Relaxed structures: Pb3In on amorphous SiO2

The learned potential PET-MAD made the oxide and the electrode by melting and quenching. DFT then relaxed the atoms toward forces of 0.1 eV/Å.

A periodic stack of oxide and electrode (In10O68Pb31Si34), relaxed in r2SCAN:
143
Lattice="10.5 0 0 0 10.5 0 0 0 26.2796" pbc="T T T"
Si 5.302 1.392 0.058
Si 2.151 7.632 0.144
O 6.438 8 0.226
O 1.673 6.082 0.267
O 3.878 2.062 0.382
Si 4.97 8.749 0.374
O 8.92 9.151 0.358
O 8.201 3.514 0.586
Si 2.685 2.885 1.09
Si 7.824 8.231 1.086
O 6.372 1.699 1.222
O 1.744 8.595 1.39
O 8.628 6.907 1.638
Si 7.714 2.428 1.763
O 1.676 1.932 1.911
O 4.619 8.899 1.938
O 8.819 1.278 2.137
O 3.324 3.96 2.138
O 7.288 8.987 2.402
Si 1.483 9.181 2.905
O 10.404 9.683 2.908
Si 5.785 9.08 3.005
O 7.312 3.1 3.201
Si 8.924 6.529 3.184
Si 9.485 0.462 3.405
O 2.265 0.017 3.465
Si 1.643 1.543 3.484
O 10.121 5.456 3.647
O 5.748 0.023 3.7
Si 3.44 3.947 3.765
O 2.067 7.967 3.832
O 7.547 6.022 3.878
O 5.563 7.864 4.014
O 0.118 1.462 4.051
O 4.929 3.55 4.23
O 2.461 2.719 4.274
O 3.104 5.45 4.312
O 9.548 7.641 4.266
O 8.319 0.082 4.506
Si 6.443 3.127 4.589
Si 2.631 6.894 4.92
Si 6.741 0.183 4.984
Si 10.253 6.362 5.071
O 6.494 1.72 5.429
Si 7.518 5.74 5.495
O 7.031 4.211 5.644
Si 5.482 7.945 5.618
O 1.22 6.528 5.727
O 3.859 7.562 5.823
O 6.175 9.444 5.964
O 9.057 5.872 6.091
O 6.464 6.775 6.193
Pb 3.436 3.887 8.234
Pb 1.533 1.208 8.339
Pb 8.934 2.231 8.331
Pb 9.152 9.268 8.621
Pb 4.126 6.867 9.143
Pb 0.522 4.312 9.384
In 6.345 8.74 9.613
Pb 1.07 7.608 9.69
Pb 4.959 1.686 9.809
In 3.32 9.726 10.051
Pb 7.203 4.197 10.74
In 0.294 0.04 10.901
Pb 7.82 0.813 10.887
Pb 8.559 6.925 10.901
Pb 4.154 4.629 11.35
In 2.152 2.317 11.352
In 9.719 3.027 12.037
Pb 4.672 7.779 12.32
Pb 0.897 5.536 12.369
Pb 4.507 0.506 12.876
Pb 1.674 8.731 12.953
Pb 7.567 9.007 13.058
In 6.605 3.096 13.691
In 9.971 0.327 13.998
Pb 1.458 2.568 14.635
Pb 3.987 4.55 14.735
Pb 6.823 6.041 14.781
In 9.863 7.561 14.845
Pb 7.464 0.988 15.746
Pb 5.644 8.915 15.736
Pb 9.683 4.746 15.806
Pb 2.728 7.057 15.779
Pb 2.282 10.148 16.021
Pb 4.381 1.723 16.194
In 9.858 9.458 17.127
Pb 6.585 3.959 17.154
Pb 10.073 1.969 17.308
Pb 2.247 4.179 17.408
Pb 7.867 7.077 17.664
In 0.59 6.829 17.981
Pb 9.373 4.561 19.026
O 3.237 9.84 20.048
O 3.244 2.196 20.233
O 4.537 4.69 20.249
O 7.752 0.558 20.363
O 4.9 7.449 20.386
O 9.846 9.249 20.533
O 5.713 2.407 20.807
Si 4.415 8.969 20.806
Si 2.855 0.745 20.853
O 5.518 10.178 20.868
O 1.248 0.689 21.004
Si 4.304 3.223 20.951
Si 6.412 1.013 21.182
Si 4.821 6.004 21.205
Si 8.506 9.913 21.235
Si 0.283 10.073 21.634
O 7.447 8.862 21.892
O 6.128 5.556 22.141
O 3.545 6.067 22.224
O 9.45 0.207 22.349
O 3.61 0.74 22.324
O 3.855 8.695 22.308
O 3.767 3.524 22.475
O 6.962 1.249 22.705
O 1.075 9.16 22.695
Si 3.48 4.889 23.349
Si 4.01 9.973 23.286
Si 6.842 8.754 23.418
O 5.594 9.809 23.716
Si 6.196 5.755 23.803
O 6.183 7.365 23.834
O 2.061 4.952 24.133
Si 7.307 1.744 24.205
O 8.307 3.017 24.212
O 8.227 8.887 24.233
O 4.78 5.123 24.338
Si 1.331 9.411 24.277
O 2.843 10.034 24.426
O 7.431 5.268 24.776
O 5.883 2.019 24.95
O 0.072 10.244 24.884
O 1.344 8.029 25.077
O 8.099 0.718 25.179
Si 9.014 9.902 25.21
O 10.073 4.742 25.343
Si 8.527 4.155 25.357
Si 1.212 4.866 25.541
O 3.751 7.843 26.083
O 1.756 3.529 26.236
O 5.095 10.29 26.175

A periodic stack of oxide and electrode (In10O68Pb31Si34), relaxed in r2SCAN:
143
Lattice="10.5 0 0 0 10.5 0 0 0 27.2538" pbc="T T T"
O 1.305 6.334 0.044
O 3.514 0.448 0.157
O 2.557 4.025 0.668
O 5.168 9.012 0.933
Si 6.564 8.225 1.076
O 9.925 8.012 1.152
Si 0.4 6.734 1.34
O 7.711 9.297 1.439
Si 4.121 10.146 1.395
O 10.048 5.373 1.604
O 9.93 0.048 2.043
O 1.569 1.784 1.991
O 2.865 9.337 2.028
Si 2.321 3.248 2.095
Si 9.176 9.116 2.094
O 6.406 7.079 2.248
O 4.851 0.754 2.329
O 9.78 2.768 2.483
O 1.327 7.205 2.599
Si 0.129 1.37 2.676
Si 10.265 4.294 2.799
O 3.702 3.011 2.893
O 1.375 4.182 3.027
O 3.854 7.026 2.958
Si 2.612 8.079 3.012
Si 5.343 7.415 3.422
Si 4.444 1.728 3.546
O 8.944 8.537 3.604
O 5.463 9.052 3.724
O 9.578 5.015 4.039
O 0.377 0.92 4.233
O 5.7 2.348 4.382
O 2.494 8.764 4.478
O 3.515 0.86 4.552
O 8.436 2.367 4.686
O 7.16 4.621 5.043
O 5.604 7.09 5.019
Si 6.961 2.98 5.125
Si 8.718 8.431 5.214
Si 8.679 5.227 5.346
Si 5.719 8.732 5.33
Si 3.077 10.015 5.352
Si 0.254 0.287 5.727
O 8.74 6.839 5.668
O 7.264 9.043 5.721
O 9.866 9.414 5.836
O 4.463 9.457 6.097
O 1.779 10.465 6.25
Si 8.921 2.577 6.274
O 9.347 4.17 6.45
O 10.026 1.458 6.647
O 7.295 2.542 6.714
Pb 5.569 0.554 9.039
In 3.956 6.603 9.057
Pb 4.862 3.539 9.206
Pb 7.355 5.288 9.417
In 6.362 8.257 9.51
Pb 1.742 3.606 9.55
Pb 2.838 9.52 9.855
Pb 8.248 1.854 10.07
Pb 0.886 6.866 10.342
Pb 9.167 9.018 10.738
In 0.603 1.035 10.851
Pb 9.708 4.278 11.289
Pb 3.651 1.73 11.675
In 3.2 5.194 11.764
Pb 4.551 8.038 12.115
Pb 6.54 0.158 12.169
Pb 6.285 3.588 12.175
Pb 7.466 6.728 12.335
In 1.573 9.3 12.755
Pb 0.398 6.383 13.636
Pb 1.486 3.29 13.709
Pb 9.373 0.758 13.865
In 4.757 5.387 14.225
In 8.818 3.811 14.371
Pb 6.218 9.328 15.115
In 2.455 0.331 15.155
In 10.271 8.826 15.42
In 7.826 6.669 15.479
Pb 3.245 7.806 15.773
Pb 6.332 2.109 16.002
Pb 1.222 5.154 16.624
Pb 0.267 2.071 16.882
Pb 3.36 2.901 16.866
Pb 5.388 5.383 17.23
Pb 8.421 0.149 17.26
Pb 8.386 4.117 17.426
Pb 4.493 10.313 17.632
Pb 9.679 7.024 17.929
Pb 1.307 9.563 17.905
Pb 6.667 8.137 18.171
Pb 2.925 6.778 18.712
O 0.088 3.314 20.017
O 2.382 2.233 20.82
O 4.858 1.058 21.041
O 5.989 5.78 21.008
Si 0.789 2.247 21.089
O 0.23 0.723 21.173
O 8.478 4.379 21.232
O 10.446 8.449 21.247
Si 10.095 4.278 21.284
Si 3.812 2.253 21.544
O 4.479 3.704 21.542
O 0.153 5.784 21.597
Si 7.435 5.504 21.769
O 8.297 6.868 21.882
Si 9.9 7.147 22.073
Si 0.114 9.87 22.064
Si 5.182 4.979 22.231
O 0.313 3.226 22.34
Si 4.8 0.402 22.554
O 4.085 9.455 22.682
O 3.727 1.586 23.048
O 6.621 4.815 23.048
O 1.451 9.735 22.974
O 9.247 9.895 22.974
O 4.075 5.658 23.17
O 6.174 0.485 23.398
O 10.054 7.553 23.669
Si 2.805 9.219 23.685
O 2.72 7.659 24.103
Si 9.11 8.796 24.194
O 7.665 8.103 24.437
O 10.318 1.738 24.502
Si 3.76 6.487 24.532
Si 6.273 0.605 25.029
O 5.159 7.176 24.996
O 3.101 10.071 25.013
O 7.748 1.167 25.438
O 4.981 1.46 25.532
Si 6.415 8.072 25.473
O 9.528 9.732 25.474
Si 9.356 0.872 25.55
O 3.098 5.494 25.647
O 6.022 9.631 25.643
O 2.275 1.941 25.71
Si 0.722 2.384 25.748
Si 3.479 0.88 25.877
O 0.833 4.001 25.966
Si 1.958 4.958 26.701
O 10.192 1.577 26.81
O 6.882 7.508 26.917

A periodic stack of oxide and electrode (In10O68Pb31Si34), relaxed in r2SCAN:
143
Lattice="10.5 0 0 0 10.5 0 0 0 27.5785" pbc="T T T"
Si 2.72 6.209 0.176
Si 1.326 10.398 0.488
O 0.324 2.924 0.633
O 1.181 6.343 0.706
Si 0.076 7.539 0.655
O 0.811 8.945 0.923
O 6.198 9.343 1.09
O 3.603 5.381 1.284
Si 3.743 3.749 1.4
O 9.372 7.446 1.723
O 1.407 0.847 1.797
Si 1.027 2.416 2.022
O 2.409 3.242 2.178
O 5.026 3.153 2.187
O 6.884 1.169 2.428
Si 6.568 10.046 2.481
O 7.862 9.215 3.107
Si 6.077 2.401 3.168
Si 8.993 8.015 3.183
O 5.101 9.961 3.213
O 0.011 2.601 3.279
O 6.951 3.583 3.853
O 10.434 8.377 3.906
O 8.452 6.733 4.007
Si 4.386 0.369 4.351
O 2.891 1.076 4.365
O 5.367 1.661 4.444
Si 10.186 3.086 4.812
O 10.213 4.724 4.77
O 4.317 5.675 5.154
Si 9.178 5.916 5.209
O 1.956 6.768 5.213
Si 0.71 7.841 5.248
Si 7.337 3.767 5.434
O 8.69 2.759 5.474
O 4.242 9.78 5.535
O 0.878 2.379 5.69
Si 2.403 1.799 5.78
O 7.941 5.188 5.941
O 1.383 9.178 5.861
O 3.4 3.062 6.035
O 10.037 7.019 6.056
Si 4.37 4.359 6.194
Si 3.281 6.552 6.166
O 5.905 3.755 6.276
Si 2.89 9.515 6.41
O 2.584 0.588 6.91
O 3.377 8.005 6.967
O 3.526 5.335 7.295
Pb 9.215 0.635 8.633
Pb 6.902 6.368 9.253
Pb 9.687 7.982 9.307
Pb 6.308 9.623 9.359
Pb 2.495 3.867 9.831
Pb 9.432 4.342 10.196
In 7.259 2.099 10.507
Pb 4.149 1.167 10.677
Pb 4.181 7.424 10.741
Pb 1.722 9.675 10.671
In 0.546 1.903 11.092
Pb 5.337 4.3 11.111
Pb 1.227 6.446 11.213
Pb 8.89 10.104 11.591
Pb 8.207 7.009 12.031
In 5.794 9.688 12.427
In 2.231 3.839 12.877
In 8.678 3.543 13.094
Pb 3.012 0.223 13.729
Pb 5.426 6.46 13.669
Pb 10.391 5.859 14.214
Pb 4.742 2.765 14.342
Pb 0.078 9.575 14.294
Pb 7.509 1.086 14.364
Pb 2.584 7.384 14.803
Pb 0.693 2.288 14.998
Pb 5.385 9.227 15.657
Pb 8.267 7.754 15.785
In 6.65 5.035 15.995
Pb 3.49 4.875 16.561
In 8.695 3.183 16.883
Pb 3.093 1.555 17.074
Pb 9.326 0.122 17.19
In 1.76 9.386 17.198
In 0.602 6.63 17.356
Pb 6.216 1.429 17.503
Pb 0.956 3.666 17.904
Pb 4.054 7.772 18.21
In 8.375 5.941 18.401
Pb 7.022 8.802 18.548
Pb 5.526 4.888 18.872
O 7.765 2.233 20.337
O 10.252 0.689 20.882
O 10.144 3.352 20.856
Si 9.273 1.992 21.064
O 0.294 8.437 21.192
O 0.876 5.709 21.517
O 5.961 0.871 21.762
Si 7.006 2.12 21.829
Si 0.023 9.903 21.888
Si 0.094 4.357 22.035
Si 0.86 7.224 22.151
O 8.503 1.922 22.518
O 9.11 9.787 22.647
O 2.331 7.714 22.66
O 6.26 3.22 22.797
O 9.306 4.88 22.9
O 4.029 9.757 22.874
O 1.332 10.116 22.874
Si 5.344 0.162 23.109
O 0.958 3.44 23.077
Si 2.592 9.165 23.369
O 10.385 7.162 23.457
O 6.616 9.823 23.679
Si 8.221 9.944 23.967
O 4.923 1.386 24.104
Si 9.717 5.851 24.145
Si 5.666 2.833 24.283
Si 0.897 3.586 24.699
O 8.548 0.78 24.805
O 4.708 3.962 24.926
O 8.672 8.752 24.905
O 0.404 5.111 24.98
O 2.637 8.972 24.988
O 8.454 6.199 25.086
O 2.322 3.146 25.281
O 6.802 2.619 25.409
O 10.366 2.664 25.507
Si 8.5 7.58 25.948
Si 7.68 1.413 26.004
Si 3.509 3.931 26.016
O 4.927 9.156 26.251
O 2.942 5.402 26.363
Si 3.348 9.004 26.453
O 6.881 0.178 26.629
O 9.859 7.505 26.801
O 7.173 7.912 26.793
O 0.28 0.57 27.035
Si 10.175 2.072 26.991
Si 6.303 9.259 27.074
O 8.581 2.019 27.195
O 2.752 10.242 27.316
O 3.866 3.211 27.435
O 3.189 7.699 27.393

A periodic stack of oxide and electrode (In10O68Pb31Si34), relaxed in r2SCAN:
143
Lattice="10.5 0 0 0 10.5 0 0 0 26.4837" pbc="T T T"
Si 7.308 4.235 0.194
O 6.008 5.191 0.223
O 10.459 2.977 0.638
Si 4.503 5.64 0.613
O 8.652 4.965 0.718
O 8.528 9.64 0.925
O 2.508 2.351 0.959
O 7.121 2.951 1.162
O 0.678 5.452 1.24
Si 9.993 4.35 1.375
O 4.462 7.064 1.394
Si 3.39 8.284 1.401
O 3.866 4.528 1.585
O 1.947 7.712 1.834
O 4.854 2.111 2.003
Si 3.516 3.016 2.025
O 9.802 7.56 1.961
Si 0.702 6.774 2.187
Si 9.144 9 2.272
O 3.827 9.443 2.418
Si 6.341 2.497 2.505
O 9.763 4.138 2.974
O 10.314 9.853 2.974
O 7.19 1.331 3.266
O 7.885 8.95 3.281
O 2.824 3.084 3.477
O 6.156 3.7 3.604
O 7.146 6.425 3.631
O 0.637 1.629 3.75
O 0.744 6.207 3.718
Si 4.261 9.617 3.959
Si 6.945 7.988 4.13
O 4.676 0.66 4.246
O 5.466 8.558 4.226
Si 0.019 0.241 4.316
Si 10.421 4.905 4.258
Si 1.703 2.572 4.523
Si 7.699 1.216 4.827
O 9.063 0.451 4.977
O 3.075 9.363 5.001
O 0.9 3.897 5.062
Si 7.72 6.026 5.132
Si 6.41 3.574 5.209
O 9.211 5.431 5.212
O 7.804 2.747 5.377
O 0.875 10.154 5.528
O 7.569 7.592 5.636
O 2.352 1.679 5.694
O 6.622 0.5 5.829
Si 5.08 1.082 5.784
O 5.216 2.718 5.902
O 6.66 5.032 5.858
Si 2.46 0.015 6.071
O 4.071 0.368 6.796
In 2.526 5.969 8.24
Pb 7.862 9.02 8.227
Pb 4.918 7.815 8.26
In 10.287 7.094 8.375
Pb 1.852 9.312 8.42
In 7.582 6.109 9.233
Pb 9.457 3.583 9.586
Pb 2.007 3.011 9.741
Pb 4.982 4.307 9.663
Pb 9.983 0.398 9.824
Pb 6.881 1.797 10.268
In 3.873 0.817 10.82
Pb 0.833 5.914 11.129
Pb 6.151 9.252 11.092
Pb 3.995 7.055 11.338
Pb 9.057 8.236 11.507
Pb 1.696 9.189 11.579
Pb 6.732 5.636 12.103
Pb 1.039 1.715 12.518
Pb 9.451 4.093 12.783
Pb 3.052 4.284 12.78
In 5.851 2.859 13.033
Pb 8.403 0.816 13.069
Pb 8.204 7.032 14.643
In 4.95 6.686 14.823
Pb 2.846 8.823 14.801
Pb 6.09 9.668 14.751
Pb 1.032 5.949 15.11
Pb 3.007 1.535 15.19
In 10.335 8.965 15.396
In 8.79 3.957 15.782
Pb 5.9 2.398 16.212
Pb 8.706 0.951 16.41
In 3.528 4.523 16.485
Pb 0.881 3.088 16.977
Pb 6.599 5.502 17.094
In 7.655 8.662 17.259
Pb 4.671 10.066 17.485
Pb 1.391 10.485 17.506
Pb 9.841 6.356 17.748
Pb 2.488 7.409 17.689
O 4.758 4.167 19.5
O 2.456 2.478 20.494
O 7.333 3.437 20.452
O 10.171 3.514 20.561
Si 3.56 3.735 20.587
Si 5.918 4.236 20.727
O 2.269 4.781 20.763
O 8.906 1.293 20.998
O 10.309 9.396 21.008
Si 1.24 3.499 21.07
Si 8.734 2.908 21.152
O 6.285 5.757 21.171
O 8.455 7.254 21.285
O 4.756 3.61 21.751
Si 9.639 0.157 21.879
Si 9.474 8.315 21.951
Si 7.215 6.639 22.167
O 1.103 3.244 22.659
O 8.515 3.222 22.716
O 8.657 9.587 22.66
O 6.511 7.912 22.876
O 0.128 0.821 22.975
O 10.358 7.513 23.043
O 7.778 5.679 23.331
O 2.081 5.412 23.524
Si 1.061 4.231 23.925
Si 8.484 4.339 23.888
O 3.127 7.703 24.035
O 4.801 9.707 24.057
O 10.028 4.66 24.239
Si 6.16 8.758 24.214
Si 0.343 0.356 24.528
O 0.967 9.372 24.508
Si 0.195 7.949 24.583
Si 2.515 6.384 24.723
Si 4.029 8.616 25.008
O 7.216 9.624 25.026
O 7.634 3.792 25.142
O 9.42 0.349 25.278
O 1.695 3.702 25.297
O 5.423 7.759 25.287
O 1.29 1.255 25.436
O 1.101 6.882 25.37
O 9.324 8.165 25.399
O 3.533 5.767 25.797
Si 8.605 9.566 25.808
Si 1.345 2.56 26.376
O 3.302 8.96 26.401

A periodic stack of oxide and electrode (In10O68Pb31Si34), relaxed in r2SCAN:
143
Lattice="10.5 0 0 0 10.5 0 0 0 27.2263" pbc="T T T"
O 5.769 4.9 0.123
Si 0.798 6.565 0.308
O 1.436 2.278 0.502
Si 0.495 3.618 0.677
O 4.678 8.519 0.737
O 7.474 10.068 0.804
O 1.024 5.106 0.994
O 0.967 10.211 1.014
O 0.341 7.66 1.421
Si 5.69 5.602 1.564
O 6.936 6.71 1.714
O 4.204 6.211 1.793
O 9.925 3.361 1.881
Si 4.036 7.825 2.037
Si 1.064 8.971 2.063
Si 7.583 0.066 2.308
O 6.45 1.273 2.338
O 2.578 8.456 2.325
O 9.067 0.645 2.626
O 6.277 4.777 2.886
Si 7.415 5.983 3.126
O 8.941 5.471 3.177
Si 9.736 4.069 3.331
O 4.917 8.113 3.332
O 7.305 9.365 3.381
O 0.388 9.511 3.456
Si 5.657 1.529 3.699
Si 10.16 0.434 3.82
O 0.857 1.56 3.985
O 4.299 2.362 4.015
O 0.702 4.181 4.061
O 5.245 0.055 4.233
Si 6.251 8.379 4.178
O 8.871 3.14 4.327
O 7.097 6.983 4.352
O 6.722 2.078 4.774
Si 1.061 2.873 4.974
O 9.287 0.659 5.204
Si 3.86 2.208 5.61
Si 9.079 2.232 5.675
O 2.488 3.002 5.694
O 5.675 8.706 5.71
Si 5.125 10.232 5.836
O 3.737 0.618 6.097
O 0.021 2.734 6.222
Si 6.48 2.054 6.38
O 5.058 2.846 6.563
O 6.223 0.5 6.779
O 7.963 2.5 6.851
In 9.838 6.609 7.284
Pb 2.13 7.606 8.238
Pb 10.288 9.816 8.679
Pb 2.622 4.464 8.935
Pb 4.886 8.79 9.186
Pb 7.939 7.813 9.402
Pb 3.412 1.421 9.763
In 8.432 3.359 10.257
Pb 10.329 5.595 10.336
Pb 6.871 0.746 10.474
Pb 5.428 3.885 10.653
In 0.116 1.525 10.84
Pb 2.033 9.213 10.924
Pb 3.7 6.482 11.258
Pb 9.292 9.365 11.849
Pb 2.055 3.626 11.924
Pb 7.443 6.008 11.973
Pb 5.87 8.778 12.23
In 5.152 1.658 12.818
Pb 0.883 7.013 12.873
In 2.43 0.629 13.155
Pb 8.824 2.859 13.431
In 0.697 4.612 15.005
In 0.29 1.239 15.072
In 7.838 5.768 15.14
Pb 3.766 3.467 15.159
Pb 4.716 6.909 15.212
Pb 8.871 9.28 15.229
Pb 5.674 10.058 15.371
In 6.676 2.508 15.48
Pb 1.972 8.636 15.469
Pb 9.096 3.402 17.053
Pb 10.037 6.869 17.056
Pb 1.777 2.533 17.438
Pb 2.579 5.827 17.367
In 6.971 7.827 17.421
Pb 5.775 4.793 17.501
Pb 0.389 10.155 17.732
Pb 4.732 1.598 17.824
Pb 3.976 8.913 17.836
Pb 7.708 0.384 17.851
O 8.862 4.739 20.112
O 0.799 3.35 20.521
O 0.756 6.076 20.458
Si 10.407 4.694 20.745
O 1.983 0.923 21.444
O 2.016 8.551 21.48
Si 8.266 5.083 21.645
Si 1.086 2.286 21.744
Si 1.447 6.986 21.67
O 8.159 6.695 21.78
O 9.117 9.13 21.801
O 10.094 1.557 21.934
O 6.935 4.361 22.201
O 2.589 5.935 22.19
O 9.738 4.642 22.284
Si 1.89 10.001 22.296
Si 9.582 0.072 22.469
Si 9.171 7.684 22.586
O 0.212 7.192 22.674
O 1.874 3.315 22.832
O 4.387 4.109 23.063
O 0.478 10.055 23.139
O 8.192 0.389 23.208
Si 2.838 4.641 23.176
Si 5.956 3.833 23.414
O 2.955 10.185 23.499
O 6.305 2.248 23.662
O 8.723 7.554 24.133
Si 7.59 1.446 24.248
O 8.805 2.486 24.578
O 2.597 5.393 24.636
O 6.307 4.595 24.785
O 2.07 8.17 24.795
Si 2.53 9.743 25.008
Si 2.795 6.825 25.406
O 7.326 0.618 25.617
O 4.372 7.188 25.579
Si 8.9 7.273 25.714
O 1.496 0.267 25.765
O 3.877 9.775 25.888
O 6.332 8.797 25.974
Si 9.131 2.712 26.143
Si 6.958 4.785 26.248
O 7.812 6.158 26.181
O 10.297 6.657 26.266
O 8.829 8.793 26.304
O 10.308 3.772 26.433
Si 4.813 8.548 26.364
Si 7.532 9.746 26.474
O 7.789 3.451 26.713
O 9.741 1.304 26.781
O 2.271 6.829 26.937
Si 0.806 0.869 27.123

A periodic stack of oxide and electrode (In10O68Pb31Si34), relaxed in r2SCAN:
143
Lattice="10.5 0 0 0 10.5 0 0 0 25.1923" pbc="T T T"
Si 6.58 5.398 0.32
O 8.97 3.167 0.506
Si 3.835 6.525 0.459
O 2.969 5.189 0.839
Si 4.021 0.824 0.942
O 5.344 6.217 0.9
O 5.372 10.387 0.912
O 7.96 0.056 0.978
Si 0.337 7.688 0.964
O 9.22 7.86 1.021
O 0.612 6.096 1.06
O 0.912 3.418 1.306
O 3.391 7.835 1.264
O 2.745 10.403 1.286
O 7.769 5.559 1.415
Si 1.558 4.903 1.581
Si 9.922 2.92 1.792
Si 8.389 6.91 2.038
O 4.12 1.985 2.083
O 1.098 8.536 2.14
Si 2.66 9.006 2.081
O 9.779 1.359 2.317
Si 8.284 0.66 2.44
O 7.334 1.941 2.689
O 7.189 7.744 2.721
O 9.443 3.904 2.982
O 9.524 6.619 3.145
O 1.658 4.942 3.2
O 5.623 3.807 3.409
Si 4.432 2.634 3.549
O 3.437 9.332 3.487
O 7.938 10.074 3.62
O 3.425 6.837 3.918
Si 6.737 2.707 3.978
Si 7.293 8.621 4.077
O 3.062 3.032 4.315
O 5.477 1.738 4.502
Si 4.118 8.243 4.498
Si 9.423 3.929 4.602
Si 1.854 4.09 4.569
O 5.73 8.547 4.649
Si 9.655 6.865 4.727
O 7.993 3.151 4.934
O 0.433 3.369 4.99
O 0.711 7.279 5.056
O 8.441 7.937 5.063
Si 2.296 6.811 5.17
O 9.315 5.384 5.324
O 2.245 5.249 5.659
O 3.2 8.031 5.894
In 7.476 0.443 7.174
Pb 5.565 2.855 8.119
Pb 1.543 0.982 8.454
Pb 4.403 10.15 8.457
Pb 7.565 8.274 8.735
Pb 8.871 2.522 8.892
Pb 3.645 5.39 8.938
In 1.035 3.883 9.087
Pb 7.382 5.261 9.36
In 2.253 8.266 9.443
Pb 10.34 6.564 9.669
Pb 9.893 9.909 9.968
Pb 6.783 0.613 10.423
Pb 3.59 2.289 10.518
Pb 5.185 7.52 10.66
In 6.688 3.522 11.794
Pb 9.898 4.04 11.948
Pb 2.443 5.152 11.965
Pb 3.031 9.871 12.094
Pb 8.943 0.926 12.888
Pb 10.453 8.333 12.864
Pb 7.164 8.771 13.044
In 5.474 5.893 13.384
Pb 1.409 1.714 13.618
In 8.45 6.04 13.806
Pb 4.297 2.915 13.904
Pb 3.026 7.53 14.413
In 4.885 10.26 14.414
Pb 0.738 4.915 14.95
Pb 7.474 2.968 14.951
In 8.159 10.456 16.018
In 10.067 7.648 16.083
Pb 1.216 10.107 16.178
Pb 6.964 7.758 16.281
In 10.059 2.171 16.351
Pb 5.2 4.933 16.41
Pb 2.491 2.791 16.644
Pb 5.44 1.489 16.873
Pb 8.584 5.025 16.973
Pb 4.09 8.935 17.037
Pb 2.313 6.261 17.24
O 7.528 10.417 19.433
O 9.39 1.808 19.719
O 1.773 2.111 19.886
O 6.678 7.572 19.873
O 6.941 2.589 20.148
O 4.384 2.846 20.131
Si 7.931 1.307 20.276
Si 7.054 9.095 20.313
O 1.366 5.976 20.426
Si 0.25 2.171 20.52
O 5.846 5.049 20.554
Si 5.733 3.44 20.827
Si 3.041 2.407 20.909
O 0.077 3.688 21.138
Si 6.484 6.449 21.102
O 5.996 9.796 21.389
Si 1.299 4.701 21.507
O 8.197 8.916 21.508
O 0.336 1.009 21.62
O 3.112 7.582 21.634
O 2.578 3.737 21.729
O 7.921 6.003 21.742
Si 1.614 7.02 21.695
O 7.925 0.939 21.89
O 3.387 1.187 21.921
O 0.663 8.275 22.04
O 5.568 7.227 22.207
O 5.579 3.185 22.443
Si 7.322 9.996 22.397
O 1.343 5.772 22.759
Si 4.186 7.845 22.816
Si 0.286 0.811 23.199
Si 3.278 0.387 23.33
O 7.956 3.196 23.27
Si 8.484 6.085 23.268
O 4.015 9.424 23.271
Si 10.36 8.527 23.434
O 9.16 7.498 23.514
O 9.795 10.062 23.532
O 1.709 0.247 23.676
O 10.413 2.264 23.81
Si 6.454 2.969 23.79
O 9.57 4.95 23.754
O 6.99 9.631 23.928
Si 9.295 3.393 24.128
O 3.809 6.902 24.08
O 7.156 6.062 24.171
O 6.453 1.506 24.416
O 3.824 1.297 24.582
O 0.825 8.246 24.714
O 6.084 3.927 25.049
Si 6.69 0.125 25.185
